Relaxed crystal structures

Li5PaO5 (C2/m), relaxed in r2SCAN:
{"group": "C2/m", "cell": {"a": 10.163, "b": 4.373, "c": 6.1, "beta": 111.27}, "sites": [["Pa", "2a", 0, 0, 0], ["O", "2b", 0, 0.5, 0], ["O", "4i", 0.174, 0, 0.3234], ["O", "4i", 0.8518, 0, 0.1847], ["Li", "2c", 0, 0, 0.5], ["Li", "4i", 0.3093, 0, 0.142], ["Li", "4i", 0.2791, 0, 0.6528]]}

Tl5TaO5 (Cmc21), relaxed in r2SCAN:
{"group": "Cmc2_1", "cell": {"a": 10.865, "b": 11.927, "c": 13.801}, "sites": [["Tl", "4a", 0, 0.0214, 0], ["Tl", "4a", 0, 0.241, 0.8408], ["Tl", "8b", 0.1641, 0.0237, 0.2417], ["Tl", "8b", 0.1642, 0.2602, 0.6049], ["Tl", "8b", 0.1579, 0.4652, 0.9851], ["Tl", "8b", 0.1626, 0.2999, 0.3473], ["Ta", "4a", 0, 0.2568, 0.1327], ["Ta", "4a", 0, 0.4899, 0.7182], ["O", "4a", 0, 0.1952, 0.2684], ["O", "4a", 0, 0.3222, 0], ["O", "4a", 0, 0.4369, 0.582], ["O", "4a", 0, 0.4461, 0.3516], ["O", "8b", 0.1203, 0.3795, 0.178], ["O", "8b", 0.133, 0.3867, 0.7498], ["O", "8b", 0.1315, 0.1507, 0.0994]]}

Li5BiO5 (C2/m), relaxed in HSE06:
{"group": "C2/m", "cell": {"a": 9.834, "b": 4.172, "c": 5.925, "beta": 109.46}, "sites": [["Bi", "2a", 0, 0, 0], ["O", "2b", 0, 0.5, 0], ["O", "4i", 0.1634, 0, 0.3238], ["O", "4i", 0.8522, 0, 0.1787], ["Li", "2c", 0, 0, 0.5], ["Li", "4i", 0.3102, 0, 0.1385], ["Li", "4i", 0.2862, 0, 0.656]]}

Li5BiO5 (P-1), relaxed in r2SCAN:
{"group": "P-1", "cell": {"a": 5.39, "b": 6.716, "c": 7.235, "alpha": 110.65, "beta": 91.56, "gamma": 107.68}, "sites": [["Li", "2i", 0.0889, 0.5411, 0.1845], ["Li", "2i", 0.1079, 0.7345, 0.5876], ["Li", "2i", 0.2743, 0.2622, 0.7635], ["Li", "2i", 0.3879, 0.977, 0.3189], ["Li", "2i", 0.3764, 0.7796, 0.9243], ["Bi", "1a", 0, 0, 0], ["Bi", "1h", 0.5, 0.5, 0.5], ["O", "2i", 0.0499, 0.737, 0.06], ["O", "2i", 0.214, 0.5064, 0.684], ["O", "2i", 0.2129, 0.2045, 0.2917], ["O", "2i", 0.3324, 0.0322, 0.8528], ["O", "2i", 0.3923, 0.7263, 0.402]]}

Li5BiO5 (P-1), relaxed in HSE06:
{"group": "P-1", "cell": {"a": 5.385, "b": 6.69, "c": 7.207, "alpha": 110.58, "beta": 91.68, "gamma": 107.74}, "sites": [["Li", "2i", 0.0871, 0.5412, 0.1852], ["Li", "2i", 0.1089, 0.7343, 0.5895], ["Li", "2i", 0.2744, 0.2624, 0.7639], ["Li", "2i", 0.3893, 0.9767, 0.3182], ["Li", "2i", 0.3766, 0.7802, 0.9245], ["Bi", "1a", 0, 0, 0], ["Bi", "1h", 0.5, 0.5, 0.5], ["O", "2i", 0.0507, 0.7387, 0.0599], ["O", "2i", 0.2177, 0.506, 0.6843], ["O", "2i", 0.2132, 0.2068, 0.2905], ["O", "2i", 0.3303, 0.0329, 0.8538], ["O", "2i", 0.3915, 0.7255, 0.4037]]}
